Relaxed structures: Pm-3m NbIr3(111) on P63mc AlN(11-20)

2 cells of NbIr3(111) on 2 of AlN(11-20), with [10-1] along [1-100]; the film is strained by +4.4% and −2.3% in the plane and −0.3% along its normal. The learned potential PET-MAD placed the film on the substrate, for up to three pairs of terminations. DFT then relaxed up to 6 Å on each side of the interface, with the rest of the substrate held and the rest of the film rigid, and the same atoms of each slab alone.

The strained slab of Pm-3m NbIr3(111) alone (36 Ir and 12 Nb atoms), relaxed in r2SCAN+rVV10:
48
Lattice="0 5.3721 0 -9.9436 0 0 0 0 25.6" pbc="T T F"
Ir -6.887 0.553 7.278
Nb -1.779 0.554 7.272
Ir -9.264 1.876 7.288
Ir -4.289 1.912 7.286
Nb -6.751 3.24 7.272
Ir -1.916 3.239 7.278
Ir -9.261 4.598 7.286
Ir -4.292 4.562 7.288
Nb -8.452 0.551 9.391
Ir -3.404 0.551 9.442
Ir -5.946 1.895 9.442
Ir -0.975 1.895 9.442
Ir -8.376 3.237 9.442
Nb -3.481 3.237 9.391
Ir -5.946 4.582 9.442
Ir -0.974 4.581 9.442
Nb -5.046 0.553 11.708
Ir -0.117 0.553 11.684
Ir -7.547 1.893 11.68
Ir -2.575 1.898 11.681
Ir -5.089 3.239 11.684
Nb -0.074 3.239 11.708
Ir -7.547 4.584 11.681
Ir -2.575 4.579 11.68
Ir -6.692 0.553 13.908
Nb -1.72 0.552 13.908
Ir -9.177 1.897 13.909
Ir -4.205 1.896 13.907
Nb -6.692 3.239 13.908
Ir -1.72 3.239 13.908
Ir -9.177 4.582 13.907
Ir -4.206 4.584 13.909
Nb -8.288 0.554 16.197
Ir -3.362 0.552 16.154
Ir -5.825 1.895 16.157
Ir -0.854 1.891 16.155
Ir -8.334 3.239 16.154
Nb -3.317 3.24 16.197
Ir -5.825 4.577 16.155
Ir -0.853 4.581 16.157
Ir -9.848 0.549 18.322
Nb -5.003 0.548 18.325
Ir -7.453 1.873 18.313
Ir -2.491 1.912 18.313
Ir -4.877 3.235 18.322
Nb -0.031 3.234 18.325
Ir -7.463 4.598 18.313
Ir -2.481 4.559 18.313
